Relaxed structures: I-4 Ti3Ge(110) on P-62m Pd2Si(11-21)

3 cells of Ti3Ge(110) on 2 of Pd2Si(11-21), with [1-1-1] along [1-213]; the film is strained by +0.1% and −3.9% in the plane and +1.3% along its normal. The learned potential PET-MAD placed the film on the substrate, for up to three pairs of terminations. DFT then relaxed up to 6 Å on each side of the interface, with the rest of the substrate held and the rest of the film rigid, and the same atoms of each slab alone.

The strained slab of I-4 Ti3Ge(110) alone (24 Ge and 72 Ti atoms), relaxed in r2SCAN+rVV10:
96
Lattice="7.3482 0 0 2.3706 14.504 0 0 0 25.92" pbc="T T F"
Ti 7.653 2.461 6.527
Ti 5.994 7.296 6.527
Ti 4.335 12.13 6.527
Ti 3.003 2.248 6.719
Ti 1.344 7.082 6.718
Ti 7.033 11.917 6.719
Ge 1.722 4.518 6.755
Ge 7.411 9.352 6.755
Ge 5.752 14.187 6.755
Ti 5.793 0.473 7.107
Ti 4.134 5.308 7.107
Ti 2.475 10.143 7.107
Ge 5.345 2.997 7.349
Ge 3.685 7.832 7.349
Ge 9.375 12.666 7.349
Ti 1.139 0.359 7.985
Ti 6.827 5.194 7.986
Ti 5.168 10.028 7.986
Ti 3.942 1.169 9.061
Ti 1.816 2.902 9.103
Ti 2.283 6.003 9.061
Ti 7.505 7.737 9.103
Ti 7.972 10.838 9.061
Ti 5.846 12.571 9.103
Ti 6.676 2.004 9.48
Ti 5.017 6.839 9.48
Ti 3.358 11.674 9.48
Ti 4.474 4.105 9.553
Ti 2.815 8.94 9.553
Ti 8.504 13.774 9.553
Ti 1.429 0.44 10.683
Ti 7.119 5.275 10.683
Ti 5.459 10.11 10.683
Ge 2.292 4.471 11.156
Ge 7.981 9.305 11.156
Ge 6.322 14.14 11.156
Ti 3.495 2.211 11.704
Ge 5.794 3.314 11.707
Ti 1.836 7.045 11.704
Ge 4.135 8.148 11.707
Ti 7.525 11.88 11.704
Ge 2.476 12.983 11.707
Ti 6.145 0.704 12.128
Ti 4.486 5.538 12.128
Ti 2.826 10.373 12.128
Ti 0.79 2.627 12.272
Ti 6.479 7.462 12.272
Ti 4.82 12.297 12.272
Ti 1.207 0.065 13.65
Ti 6.896 4.899 13.65
Ti 5.237 9.734 13.65
Ti 2.272 4.663 13.781
Ti 7.961 9.498 13.781
Ti 6.301 14.332 13.781
Ge 2.61 2.114 14.217
Ti 5.063 2.79 14.198
Ge 8.299 6.949 14.217
Ti 3.404 7.624 14.198
Ge 6.64 11.783 14.217
Ti 9.093 12.459 14.198
Ge 6.247 0.482 14.764
Ge 4.588 5.316 14.764
Ge 2.929 10.151 14.764
Ti 7.696 2.733 15.231
Ti 6.037 7.568 15.231
Ti 4.378 12.402 15.231
Ti 3.165 3.581 16.337
Ti 1.506 8.416 16.337
Ti 7.195 13.25 16.337
Ti 2.715 0.496 16.433
Ti 1.056 5.331 16.433
Ti 6.745 10.165 16.433
Ti 5.909 4.397 16.841
Ti 4.25 9.232 16.841
Ti 2.591 14.066 16.841
Ti 5.364 1.678 16.866
Ti 3.705 6.513 16.866
Ti 2.046 11.348 16.866
Ti 0.636 2.862 17.945
Ti 6.325 7.697 17.945
Ti 4.666 12.531 17.945
Ge 3.166 2.139 18.529
Ge 1.506 6.974 18.529
Ge 7.195 11.808 18.529
Ti 2.688 4.692 18.747
Ti 8.377 9.527 18.747
Ti 6.717 14.362 18.747
Ge 6.644 0.855 19.191
Ge 4.985 5.689 19.191
Ge 3.326 10.524 19.191
Ti 5.409 3.091 19.269
Ti 3.75 7.926 19.269
Ti 2.091 12.761 19.269
Ti 1.696 0.296 19.406
Ti 7.385 5.13 19.406
Ti 5.725 9.965 19.406
